Relaxed structures: Fm-3m Al(111) on C2/c Ta2O5(100)

4 cells of Al(111) on 1 of Ta2O5(100), with [1-21] along [010]; the film is strained by −0.7% and −2.0% in the plane and +1.3% along its normal. The learned potential PET-MAD placed the film on the substrate, for up to three pairs of terminations. DFT then relaxed up to 6 Å on each side of the interface, with the rest of the substrate held and the rest of the film rigid, and the same atoms of each slab alone.

The slab of C2/c Ta2O5(100) alone (30 O and 12 Ta atoms), relaxed in r2SCAN+rVV10:
42
Lattice="4.8378 0 0 0 5.5109 0 0 0 30.72" pbc="T T F"
O 4.69 2.388 6.555
O 0.137 5.141 6.557
Ta 3.755 0.892 7.363
O 2.269 2.119 7.37
Ta 1.074 3.646 7.364
O 2.556 4.876 7.369
O 4.342 0.986 9.158
O 0.492 3.737 9.16
O 2.139 0.108 10.498
O 2.699 2.864 10.497
Ta 3.644 1.339 10.892
Ta 1.195 4.095 10.892
O 0.348 2.291 11.706
O 4.49 5.046 11.706
O 2.767 1.221 12.81
O 2.071 3.976 12.81
Ta 1.231 2.188 13.627
Ta 3.607 4.943 13.627
O 0.273 0.659 14.013
O 4.565 3.414 14.013
O 1.959 2.548 15.358
O 2.879 5.304 15.358
O 4.565 1.682 16.703
O 0.273 4.437 16.703
Ta 3.607 0.153 17.089
Ta 1.231 2.908 17.089
O 2.071 1.12 17.906
O 2.767 3.876 17.906
O 4.49 0.052 19.013
O 0.349 2.808 19.013
Ta 1.192 1.016 19.828
Ta 3.646 3.771 19.828
O 2.697 2.242 20.215
O 2.141 4.997 20.215
O 0.486 1.357 21.562
O 4.354 4.112 21.561
O 2.561 0.216 23.317
O 2.28 2.971 23.317
Ta 1.078 1.455 23.354
Ta 3.763 4.211 23.354
O 4.69 2.703 24.158
O 0.15 5.458 24.158

The strained slab of Fm-3m Al(111) alone (24 Al atoms), relaxed in r2SCAN+rVV10:
24
Lattice="4.8378 0 0 0 5.5109 0 0 0 25.6" pbc="T T F"
Al 0.051 0.068 6.98
Al 2.47 1.446 6.98
Al 0.051 2.824 6.98
Al 2.47 4.201 6.98
Al 1.662 0.066 9.318
Al 4.081 1.444 9.318
Al 1.662 2.821 9.318
Al 4.081 4.199 9.318
Al 3.263 0.068 11.637
Al 0.844 1.446 11.637
Al 3.263 2.823 11.637
Al 0.844 4.201 11.637
Al 0.037 0.068 13.963
Al 2.456 1.446 13.963
Al 0.037 2.823 13.963
Al 2.456 4.201 13.963
Al 1.645 0.063 16.282
Al 4.064 1.441 16.282
Al 1.645 2.818 16.282
Al 4.064 4.196 16.282
Al 3.252 0.057 18.62
Al 0.833 1.434 18.62
Al 3.252 2.812 18.62
Al 0.833 4.19 18.62
